Relaxed point defects in NaRh5P3 (Cmcm)

Each is one defect in a periodic cell, named by the atoms that it adds and removes. Nearby atoms may have rearranged, and its site needn't be the most stable one. Unless it was free, the lattice is the bulk crystal's, which may come from another functional.

One interstitial He atom (HeNa4P12Rh20), relaxed in r2SCAN with the lattice free:
37
Lattice="-1.8656 -6.5346 -0.0174 3.7294 0.0356 11.6166 -14.9193 -0.0715 -23.2326" pbc="T T T"
Rh -13.112 -0.169 -18.971
P -13.11 -1.562 -17.199
Rh -13.11 -3.819 -17.065
Rh -11.255 -0.176 -16.727
Na -11.054 -2.389 -14.485
P -13.113 -5.918 -14.441
Rh -11.247 -6.538 -13.146
Rh -9.389 -4.398 -12.62
P -9.386 -2.02 -12.009
P -11.247 -5.203 -11.301
Rh -11.243 -2.961 -11.155
Rh -7.518 -0.078 -10.918
Rh -9.38 -1.607 -9.647
Na -9.379 -4.344 -8.715
P -7.514 -0.747 -8.637
Rh -5.652 -0.154 -7.33
Rh -7.511 -2.311 -6.859
P -7.497 -4.676 -6.267
P -5.652 -1.505 -5.502
Rh -5.653 -3.746 -5.377
Rh -3.777 -0.127 -5.127
Rh -7.516 -5.119 -3.898
Na -3.993 -2.359 -2.87
P -5.65 -5.908 -2.833
Rh -3.788 -6.484 -1.511
Rh -1.917 -4.373 -0.973
P -1.92 -1.976 -0.367
P -3.789 -5.162 0.321
Rh -3.793 -2.924 0.452
Rh -0.056 -0.051 0.705
Rh -1.925 -1.572 1.97
Na -1.927 -4.312 2.89
P -0.06 -0.716 2.982
Rh -0.064 -2.276 4.762
P -0.077 -4.635 5.354
Rh -0.058 -5.082 7.723
He 1.799 -2.267 8.529
